Relaxed point defects in GaAs (P63mc)

Each is one defect in a periodic cell, named by the atoms that it adds and removes. Nearby atoms may have rearranged, and its site needn't be the most stable one. Unless it was free, the lattice is the bulk crystal's, which may come from another functional.

One interstitial As atom (As29Ga28, charge -2, atomic moments summing to 0.6 μB), loosely relaxed in r2SCAN:
57
Lattice="-8.0013 -6.9293 0 -10.0016 3.4647 0 0 0 -13.1247" pbc="T T T"
Ga -7.993 -6.919 -13.099
Ga -14.012 -3.456 -13.089
Ga -5.987 -3.477 -13.079
As -10.021 -3.451 -10.684
As -17.968 -3.444 -10.66
As -11.965 0.033 -10.702
As -7.974 -0.037 -10.724
As -3.995 0 -10.7
As -5.97 -3.516 -10.628
As -14.035 -3.447 -10.646
Ga -12.035 -4.6 -9.891
Ga -5.979 -1.187 -9.884
Ga -9.981 -1.128 -9.854
Ga -1.961 -1.104 -9.88
Ga -8.021 -4.588 -9.732
Ga -13.905 -1.125 -9.728
Ga -7.998 2.247 -9.744
As -16.086 -2.479 -7.811
As -12.244 -4.628 -7.437
As -5.809 -1.375 -7.434
As -9.976 -1.063 -7.382
As -1.909 -0.854 -7.424
As -8.183 1.786 -7.356
As -8.348 -4.171 -7.325
As -13.508 -1.027 -7.298
Ga -5.817 -3.721 -6.66
Ga -8.055 -6.507 -6.582
Ga -14.268 -3.576 -6.638
Ga -10.423 -3.3 -6.596
Ga -7.787 -0.41 -6.565
Ga -4.006 0.021 -6.61
Ga -11.738 0.355 -6.61
As -14.049 -3.484 -4.167
As -5.986 -3.509 -4.18
As -11.969 0.036 -4.156
As -8.004 -6.889 -4.149
As -10.068 -3.454 -4.145
As -7.965 -0.07 -4.128
As -4.001 -0.004 -4.146
Ga -10.02 -5.78 -3.312
Ga -8.007 -2.385 -3.325
Ga -16.009 -2.328 -3.286
Ga -12.051 -2.306 -3.324
Ga -4.006 -2.338 -3.332
Ga -9.973 1.145 -3.348
Ga -6.002 1.128 -3.312
As -9.959 1.167 -0.865
As -9.998 -5.772 -0.838
As -8 -2.365 -0.847
As -16.004 -2.315 -0.824
As -12.038 -2.291 -0.845
As -4.004 -2.318 -0.848
As -5.997 1.155 -0.84
Ga -10.035 -3.444 0
Ga -11.971 0.037 -0.022
Ga -7.98 -0.038 -0.032
Ga -3.993 0.006 -0.02

One interstitial Ga atom (As28Ga29, charge +3), relaxed in r2SCAN:
57
Lattice="-8.0013 -6.9293 0 -10.0016 3.4647 0 0 0 -13.1247" pbc="T T T"
Ga -9.996 -3.461 -13.115
Ga -11.996 0.001 -13.122
Ga -7.993 -0.002 -13.114
Ga -15.995 -2.282 -11.489
As -10.017 -3.427 -10.673
As -11.962 0.008 -10.681
As -8.021 -0.039 -10.672
As -4.004 0.019 -10.687
As -10.009 3.451 -10.654
As -13.986 -3.498 -10.649
As -6.004 -3.414 -10.629
Ga -10.002 -1.143 -9.772
Ga -11.874 -4.66 -9.742
Ga -8.077 -4.553 -9.732
Ga -2.121 -1.207 -9.75
Ga -13.922 -1.095 -9.74
Ga -5.997 -0.99 -9.743
Ga -7.997 2.211 -9.741
As -12.01 -4.606 -7.326
As -8.014 -4.6 -7.309
As -14.006 -1.144 -7.318
As -10.014 -1.141 -7.341
As -6.007 -1.135 -7.325
As -2.009 -1.14 -7.331
As -8.008 2.317 -7.317
Ga -14.015 -3.47 -6.535
Ga -6.01 -3.462 -6.539
Ga -10.022 -3.448 -6.519
Ga -12.005 -0.002 -6.525
Ga -8.028 -0.009 -6.526
Ga -4.01 0 -6.517
Ga -0.01 0.001 -6.538
As -13.971 -3.484 -4.085
As -10.002 -3.464 -4.087
As -5.995 -3.435 -4.087
As -11.998 0.001 -4.089
As -7.997 -0.01 -4.091
As -3.995 -0.004 -4.084
As -0.023 -0.019 -4.088
Ga -16.002 -2.323 -3.477
Ga -10.016 -5.776 -3.286
Ga -11.991 -2.312 -3.282
Ga -8.017 -2.326 -3.285
Ga -3.984 -2.321 -3.281
Ga -9.996 1.119 -3.288
Ga -6.007 1.118 -3.292
As -10.024 -5.754 -0.822
As -16 -2.321 -0.842
As -11.976 -2.302 -0.817
As -8.031 -2.302 -0.823
As -3.967 -2.301 -0.816
As -9.993 1.104 -0.824
As -6.007 1.103 -0.83
Ga -13.912 -3.528 -0.068
Ga -6 -3.346 -0.054
Ga -0.083 -0.057 -0.069
Ga -3.994 0.012 -0.018

One interstitial Ga atom (As28Ga29, charge +1), relaxed in r2SCAN:
57
Lattice="-8.0013 -6.9293 0 -10.0016 3.4647 0 0 0 -13.1247" pbc="T T T"
As -14.018 -3.48 -10.68
As -6.004 -3.463 -10.675
As -10.097 -3.427 -10.708
As -7.993 -0.09 -10.697
As -11.943 0.047 -10.715
As -4.01 0.001 -10.677
As -0.024 0.005 -10.688
Ga -8.12 -4.541 -9.907
Ga -13.897 -1.097 -9.903
Ga -8.022 2.199 -9.905
Ga -12.031 -4.631 -9.837
Ga -5.978 -1.161 -9.842
Ga -10.014 -1.147 -9.839
Ga -2.015 -1.12 -9.844
Ga -16.032 -2.305 -8.673
As -12.027 -4.639 -7.384
As -8.072 -4.58 -7.358
As -10.041 -1.153 -7.385
As -6.009 -1.153 -7.388
As -13.97 -1.142 -7.375
As -2.038 -1.143 -7.387
As -8.027 2.24 -7.367
Ga -14.006 -3.514 -6.532
Ga -10.098 -3.434 -6.517
Ga -6.016 -3.445 -6.536
Ga -8.021 -0.091 -6.527
Ga -11.984 0.028 -6.514
Ga -4.029 -0.016 -6.542
Ga -0.058 -0.03 -6.531
As -14.027 -3.485 -4.096
As -10.033 -3.477 -4.088
As -6.02 -3.479 -4.097
As -12.016 -0.009 -4.081
As -8.011 -0.027 -4.089
As -4.017 -0.019 -4.102
As -0.019 -0.009 -4.097
Ga -10.031 -5.804 -3.279
Ga -16.022 -2.334 -3.284
Ga -12.035 -2.337 -3.28
Ga -8.027 -2.348 -3.275
Ga -4.027 -2.335 -3.275
Ga -10.009 1.13 -3.286
Ga -6.016 1.122 -3.276
As -10.022 -5.782 -0.817
As -16.013 -2.324 -0.823
As -12.029 -2.313 -0.823
As -8.017 -2.333 -0.819
As -4.018 -2.316 -0.815
As -10.003 1.145 -0.827
As -6.012 1.138 -0.815
Ga -14.015 -3.473 -0.014
Ga -10.027 -3.457 -0.031
Ga -6.007 -3.474 -0.012
Ga -12.004 0.012 -0.034
Ga -8.007 -0.018 -0.021
Ga -4.012 0.001 0
Ga -0.011 0.002 -0.024

One interstitial Ga atom (As28Ga29, charge +2, atomic moments summing to 0.7 μB), relaxed in r2SCAN:
57
Lattice="-8.0013 -6.9293 0 -10.0016 3.4647 0 0 0 -13.1247" pbc="T T T"
Ga -9.987 -3.457 -13.113
Ga -11.999 -0.001 -13.112
Ga -8.003 0.012 -13.106
Ga -15.994 -2.295 -11.481
As -10.013 -3.43 -10.672
As -11.979 -0.015 -10.67
As -8.029 -0.013 -10.662
As -3.987 -0.001 -10.676
As -13.949 -3.519 -10.621
As -6.003 -3.382 -10.625
As -0.057 -0.015 -10.64
Ga -11.88 -4.68 -9.759
Ga -8.07 -4.55 -9.752
Ga -2.092 -1.216 -9.762
Ga -13.94 -1.116 -9.753
Ga -10.005 -1.146 -9.788
Ga -6.009 -1.004 -9.769
Ga -8.013 2.242 -9.754
As -11.992 -4.617 -7.336
As -8.01 -4.602 -7.321
As -2.014 -1.152 -7.335
As -14.008 -1.146 -7.323
As -10.011 -1.144 -7.349
As -6.01 -1.124 -7.338
As -8.007 2.319 -7.323
Ga -14.001 -3.477 -6.543
Ga -10.012 -3.453 -6.523
Ga -6.011 -3.452 -6.546
Ga -12.006 -0.009 -6.526
Ga -8.026 -0.007 -6.526
Ga -4.009 -0.004 -6.518
Ga -0.015 -0.004 -6.542
As -13.978 -3.484 -4.096
As -10 -3.462 -4.087
As -5.997 -3.441 -4.098
As -11.998 -0.003 -4.088
As -8.002 -0.006 -4.089
As -3.998 -0.003 -4.082
As -0.019 -0.013 -4.096
Ga -16.001 -2.324 -3.428
Ga -10.012 -5.778 -3.286
Ga -11.998 -2.319 -3.279
Ga -8.011 -2.324 -3.281
Ga -3.989 -2.323 -3.283
Ga -10.001 1.128 -3.284
Ga -6.009 1.124 -3.281
As -15.993 -2.31 -0.878
As -10.02 -5.755 -0.823
As -11.974 -2.305 -0.815
As -8.022 -2.291 -0.819
As -3.968 -2.298 -0.82
As -10.003 1.119 -0.82
As -6.004 1.114 -0.816
Ga -0.068 -0.041 -0.055
Ga -13.922 -3.512 -0.041
Ga -5.994 -3.358 -0.043
Ga -3.989 0.011 -0.003

As in place of one Ga atom (As57Ga55, charge +2), relaxed in r2SCAN:
112
Lattice="0 -13.8586 0 -14.0023 3.4647 0 -6.001 -3.4647 -13.1247" pbc="T T T"
Ga -11.995 -13.863 -13.117
Ga -13.996 -10.391 -13.113
Ga -9.998 -10.385 -13.116
Ga -5.999 -10.365 -13.117
Ga -16.006 -6.917 -13.114
Ga -12.004 -6.928 -13.114
Ga -8.002 -6.92 -13.115
Ga -17.99 -3.451 -13.115
Ga -13.995 -3.464 -13.114
Ga -10.009 -3.472 -13.123
As -15.97 -13.87 -10.675
As -11.984 -13.849 -10.667
As -8.025 -13.838 -10.676
As -17.974 -10.375 -10.672
As -14.016 -10.38 -10.663
As -10.003 -10.398 -10.666
As -6.003 -10.365 -10.668
As -16.008 -6.934 -10.664
As -12 -6.935 -10.667
As -7.99 -6.911 -10.666
As -14.001 -3.476 -10.668
As -10.018 -3.468 -10.673
As -5.995 -3.492 -10.675
As -18.008 -3.444 -10.666
Ga -10.028 -15.052 -9.802
As -5.996 -15.009 -9.843
Ga -15.962 -11.593 -9.806
Ga -12.006 -11.542 -9.824
Ga -7.983 -11.489 -9.8
Ga -13.997 -8.074 -9.825
Ga -9.994 -8.073 -9.827
Ga -5.996 -8.056 -9.823
Ga -18.025 -8.025 -9.803
Ga -16.004 -4.611 -9.827
Ga -12.012 -4.635 -9.826
Ga -8.054 -4.617 -9.799
Ga -17.933 -1.153 -9.798
Ga -13.971 -1.175 -9.824
As -15.978 -11.555 -7.36
As -11.997 -11.546 -7.368
As -7.999 -11.52 -7.354
As -3.996 -11.523 -7.358
As -13.997 -8.079 -7.369
As -10.004 -8.08 -7.369
As -5.997 -8.075 -7.365
As -15.995 -4.616 -7.369
As -12.001 -4.621 -7.367
As -8.014 -4.63 -7.353
As -3.973 -4.627 -7.35
As -13.994 -1.159 -7.366
As -10.018 -1.164 -7.353
As -5.999 -15.008 -7.34
Ga -8.061 -13.819 -6.559
Ga -3.945 -13.823 -6.564
Ga -5.999 -3.524 -6.56
Ga -13.986 -10.379 -6.545
Ga -10.018 -10.378 -6.538
Ga -5.998 -10.373 -6.528
Ga -15.987 -6.913 -6.544
Ga -12.003 -6.925 -6.543
Ga -8.009 -6.946 -6.536
Ga -3.994 -6.944 -6.535
Ga -14.002 -3.463 -6.544
Ga -10.016 -3.472 -6.526
Ga -15.982 0 -6.529
Ga -12.02 0.013 -6.537
As -4.009 -13.87 -4.118
As -13.996 -10.395 -4.102
As -9.988 -10.396 -4.096
As -5.992 -10.391 -4.087
As -1.996 -10.39 -4.101
As -11.995 -6.931 -4.098
As -8.001 -6.925 -4.09
As -3.995 -6.928 -4.091
As -14 -3.458 -4.098
As -9.998 -3.463 -4.084
As -5.998 -3.453 -4.114
As -1.99 -3.464 -4.088
As -11.997 0 -4.092
As -7.983 -0.006 -4.115
Ga -5.999 -12.698 -3.28
Ga -1.999 -12.701 -3.311
Ga -11.997 -9.239 -3.297
Ga -7.997 -9.235 -3.273
Ga -3.993 -9.238 -3.27
Ga -13.997 -5.768 -3.3
Ga -10.008 -5.774 -3.269
Ga -6.002 -5.775 -3.282
Ga -2.001 -5.773 -3.272
Ga -12.005 -2.305 -3.271
Ga -8.003 -2.309 -3.274
Ga -3.997 -2.316 -3.28
Ga -13.999 1.165 -3.271
Ga -9.999 1.154 -3.284
As -2.014 -12.708 -0.832
As -11.979 -9.241 -0.823
As -7.989 -9.23 -0.809
As -3.993 -9.237 -0.792
As -10.003 -5.77 -0.789
As -6.001 -5.77 -0.812
As -2.002 -5.766 -0.806
As -13.998 -5.746 -0.825
As -12.001 -2.297 -0.806
As -8.002 -2.308 -0.809
As -4.003 -2.311 -0.813
As -13.998 1.165 -0.792
As -9.991 1.155 -0.816
As -5.998 1.155 -0.814
Ga -13.995 -10.36 -0.053
Ga -1.97 -10.401 -0.053
Ga -9.975 -10.398 -0.001
Ga -12.022 -6.935 -0.047

Ga in place of one As atom (As55Ga57, charge -2), relaxed in r2SCAN:
112
Lattice="0 -13.8586 0 -14.0023 3.4647 0 -6.001 -3.4647 -13.1247" pbc="T T T"
Ga -12.005 -13.861 -13.118
Ga -16.015 -13.848 -13.106
Ga -8.019 -13.844 -13.114
Ga -17.984 -10.377 -13.119
Ga -14 -10.391 -13.111
Ga -10.002 -10.4 -13.111
Ga -6.002 -10.396 -13.109
Ga -15.99 -6.921 -13.116
Ga -12.002 -6.922 -13.113
Ga -8.01 -6.934 -13.112
Ga -18.01 -3.464 -13.108
Ga -14.003 -3.456 -13.115
Ga -10 -3.463 -13.111
Ga -6.005 -3.489 -13.112
As -12.005 -13.854 -10.67
As -7.994 -13.859 -10.695
As -16.023 -13.847 -10.659
As -18.018 -10.392 -10.697
As -14.014 -10.398 -10.664
As -9.994 -10.394 -10.665
As -6.004 -10.403 -10.66
As -16.003 -6.93 -10.668
As -12.002 -6.92 -10.662
As -8.001 -6.926 -10.664
As -18.008 -3.461 -10.661
As -14.006 -3.453 -10.665
As -9.996 -3.456 -10.661
As -6.005 -3.451 -10.693
Ga -9.989 -14.993 -9.833
Ga -6.004 -15.01 -9.761
Ga -8.003 -11.57 -9.819
Ga -16.03 -11.532 -9.821
Ga -12.001 -11.542 -9.842
Ga -17.996 -8.099 -9.825
Ga -14 -8.085 -9.841
Ga -9.999 -8.081 -9.839
Ga -6.001 -8.091 -9.836
Ga -16.002 -4.62 -9.84
Ga -11.997 -4.602 -9.84
Ga -7.985 -4.61 -9.828
Ga -18.032 -1.146 -9.825
Ga -14.015 -1.137 -9.841
Ga -6.004 -15.012 -7.382
As -11.981 -11.557 -7.375
As -8.019 -11.556 -7.357
As -15.995 -11.521 -7.36
As -3.971 -11.546 -7.362
As -14 -8.093 -7.374
As -10.022 -8.089 -7.372
As -6.004 -8.093 -7.373
As -15.988 -4.619 -7.374
As -12.004 -4.608 -7.373
As -7.993 -4.65 -7.366
As -4.036 -4.638 -7.366
As -14.036 -1.137 -7.375
As -10.019 -1.133 -7.37
Ga -7.941 -13.908 -6.582
Ga -4.083 -13.898 -6.583
Ga -13.99 -10.413 -6.565
Ga -9.991 -10.394 -6.561
Ga -6.003 -10.416 -6.58
Ga -16.003 -6.92 -6.564
Ga -12.014 -6.919 -6.561
Ga -8.02 -6.937 -6.568
Ga -3.998 -6.926 -6.575
Ga -9.986 -3.45 -6.589
Ga -14.007 -3.443 -6.566
Ga -6.024 -3.376 -6.58
Ga -16.054 0.015 -6.584
Ga -12.023 -0.014 -6.571
As -3.976 -13.848 -4.109
As -14.001 -10.394 -4.106
As -10.002 -10.396 -4.105
As -6.002 -10.409 -4.118
As -1.991 -10.398 -4.106
As -11.996 -6.925 -4.108
As -7.993 -6.937 -4.111
As -4 -6.934 -4.116
As -14.001 -3.459 -4.112
As -9.996 -3.459 -4.126
As -6.006 -3.499 -4.103
As -2.019 -3.463 -4.122
As -12.006 -0.002 -4.112
As -8.027 0.01 -4.106
Ga -6.004 -12.73 -3.298
Ga -2.011 -12.711 -3.259
Ga -12.003 -9.239 -3.278
Ga -8.001 -9.244 -3.283
Ga -4.01 -9.243 -3.3
Ga -14.003 -5.766 -3.28
Ga -9.99 -5.764 -3.296
Ga -6 -5.774 -3.262
Ga -2.009 -5.769 -3.288
Ga -11.999 -2.31 -3.283
Ga -7.99 -2.301 -3.296
Ga -4.031 -2.3 -3.294
Ga -14.019 1.143 -3.296
Ga -10.005 1.152 -3.264
As -1.994 -12.697 -0.798
As -12.014 -9.233 -0.813
As -8.008 -9.239 -0.812
As -4.015 -9.235 -0.837
As -14.004 -5.774 -0.815
As -9.988 -5.762 -0.832
As -5.999 -5.777 -0.796
As -2.005 -5.778 -0.817
As -12.001 -2.311 -0.811
As -7.999 -2.299 -0.821
As -4.004 -2.309 -0.818
As -14.013 1.137 -0.832
As -10.015 1.164 -0.797
As -6.002 1.155 -0.82
